Crystal record: SiSb3 (R-3m)

This crystal was modelled from SnSb3 (R-3m; itself a constructed crystal) by replacing Sn by Si.

Method
The geometry is from r2SCAN (VASP, 500 eV cutoff) under symmetry constraints. Single-point runs followed with the hybrid HSE06 (VASP). Values from PBEsol (VASP) and the machine-learned potential PET-MAD-S 1.6 follow a separate relaxation.

Computing times, on virtual CPUs of a shared AMD EPYC server
Method | k-points | One run
r2SCAN (VASP) | 7×7×7 | not given
r2SCAN (GPAW) | 7×7×7 | 6.9 min on 8 CPUs
PBEsol (VASP) | 7×7×7 | not given
MS2 (VASP) | 7×7×7 | not given
SCAN+rVV10 (VASP) | 7×7×7 | not given
HSE06 (VASP) | 6×6×6 | not given
PET-MAD-S 1.6 | n/a | under 1 s on 1 CPU
One run is the wall time to compute the 8-atom cell from scratch, at fixed geometry with those k-points, plus any analysis of its bands, orbitals and charges, which differs between methods. HSE06 (VASP) takes its exact exchange from every second k-point along each axis.

HSE06 tends to make a metal's bands too wide and its moments too large, so a GGA is often nearer to measurement. The density of states is a broadened average over interpolated bands, and can be 20% or more from the value at the Fermi level itself.

Structure
Trigonal, R-3m (No. 166, hexagonal axes), with a = 8.232 Å, c = 11.737 Å
Si 6c (0, 0, 0.2245)
Sb 18h (0.1587, 0.3175, 0.1057)

Stability
At 0 K, PET-MAD-S 1.6 finds no imaginary vibration in a supercell of 64 atoms. In r2SCAN it is unstable against its elements.

Properties
Method | Formation energy (eV/atom) | Volume per atom (Å³) | Bulk modulus (GPa) | Density of states at E_F (states/eV per atom)
r2SCAN | 0.222 | 28.70 | n/a | 0.35
HSE06 | n/a | n/a | n/a | 0.26
PBEsol | 0.183 | 26.70 | n/a | 0.40
PET-MAD-S 1.6 | 0.220 | 28.66 | 31 | n/a

It has no band gap in r2SCAN. It has none in HSE06 either.